Relaxed structures: LuNb2Al4

In LuNb2Al4, every Lu atom was replaced by Sc, Nd or Gd. Each began in the structure of LuNb2Al4, and the atoms and the lattice relaxed within its symmetry.

ScNb2Al4 (I4/mmm), relaxed in PBEsol (our DFT code):
{"group": "I4/mmm", "cell": {"a": 6.736, "c": 5.409}, "sites": [["Al", "8h", 0.1975, 0.1975, 0.5], ["Nb", "4d", 0, 0.5, 0.25], ["Sc", "2a", 0, 0, 0]]}

ScNb2Al4 (I4/mmm), relaxed in optB88-vdW (CP2K):
{"group": "I4/mmm", "cell": {"a": 6.778, "c": 5.465}, "sites": [["Al", "8h", 0.1972, 0.1972, 0.5], ["Nb", "4d", 0, 0.5, 0.25], ["Sc", "2a", 0, 0, 0]]}

GdNb2Al4 (I4/mmm), spin-polarized, relaxed in r2SCAN (VASP):
{"group": "I4/mmm", "cell": {"a": 6.911, "c": 5.454}, "sites": [["Al", "8h", 0.1939, 0.1939, 0.5], ["Gd", "2a", 0, 0, 0], ["Nb", "4d", 0, 0.5, 0.25]]}

ScNb2Al4 (I4/mmm), held on the lattice of LuNb2Al4, relaxed in PBEsol (our DFT code):
{"group": "I4/mmm", "cell": {"a": 6.798, "c": 5.408}, "sites": [["Al", "8h", 0.1973, 0.1973, 0.5], ["Nb", "4d", 0, 0.5, 0.25], ["Sc", "2a", 0, 0, 0]]}

ScNb2Al4 (I4/mmm), held on the lattice of LuNb2Al4, relaxed in r2SCAN (VASP):
{"group": "I4/mmm", "cell": {"a": 6.824, "c": 5.449}, "sites": [["Al", "8h", 0.1966, 0.1966, 0.5], ["Nb", "4d", 0, 0.5, 0.25], ["Sc", "2a", 0, 0, 0]]}
